Relaxed point defects in GaAlN2 (P3m1)

Each is one defect in a periodic cell, named by the atoms that it adds and removes. Nearby atoms may have rearranged, and its site needn't be the most stable one. Unless it was free, the lattice is the bulk crystal's, which may come from another functional.

F in place of one N atom (Al16FGa16N31, charge -1, atomic moments summing to 0.7 μB), loosely relaxed in r2SCAN:
64
Lattice="1.5717 8.1668 -5.0931 1.5717 8.1668 5.0931 7.8585 -2.7223 -5.0931" pbc="T T T"
Al 9.36 7.218 -8.12
Al 7.9 4.549 -7.619
Al 6.319 7.289 -7.621
F 8.696 6.841 -6.558
N 6.277 1.883 -5.759
N 4.749 4.555 -5.752
N 3.195 7.213 -5.76
N 7.83 10.024 -5.787
N 7.841 -0.919 -5.687
N 7.943 4.566 -5.708
N 6.351 7.317 -5.709
Ga 7.871 2.754 -5.076
Ga 6.338 5.474 -5.098
Ga 4.746 8.159 -5.077
Ga 6.276 10.89 -5.083
Ga 9.431 10.856 -5.091
Ga 8.02 8.238 -5.016
N 6.226 0.07 -3.269
N 1.602 8.078 -3.266
N 4.7 2.733 -3.125
N 7.859 2.711 -3.118
N 3.145 5.424 -3.126
N 6.282 5.44 -3.126
N 4.705 8.172 -3.119
N 3.117 10.872 -3.145
N 6.266 10.896 -3.119
N 9.424 10.894 -3.115
N 7.882 13.624 -3.096
N 7.826 8.18 -3.004
Al 6.272 1.823 -2.58
Al 3.145 7.24 -2.578
Al 3.143 1.81 -2.543
Al 1.568 4.536 -2.545
Al 4.713 4.535 -2.544
Al 7.841 4.517 -2.548
Al 6.26 7.252 -2.548
Al 9.423 7.256 -2.515
Al 4.687 9.98 -2.524
Al 7.845 10.011 -2.536
Al 3.128 12.678 -2.525
Al 6.299 12.71 -2.542
N 3.147 1.803 -0.653
N 1.564 4.545 -0.654
N 7.827 4.509 -0.67
N 3.169 7.211 -0.694
N 6.249 7.242 -0.67
N 4.717 4.537 -0.648
N 4.672 10.003 -0.643
N 3.139 12.647 -0.643
Ga 7.791 8.218 -0.103
Ga 1.591 2.733 -0.041
Ga 3.14 5.433 0.009
Ga 6.29 5.444 0.024
Ga 4.691 8.182 0.002
Ga 6.245 10.911 0.005
Ga 4.712 13.56 0.004
Ga 1.718 8.274 0.074
Ga 2.881 10.732 0.104
N 3.139 5.422 1.974
N 4.716 8.158 1.979
N 1.568 8.134 2.084
N 3.147 10.889 2.088
Al 3.161 7.232 2.556
Ga 1.583 8.081 4.993
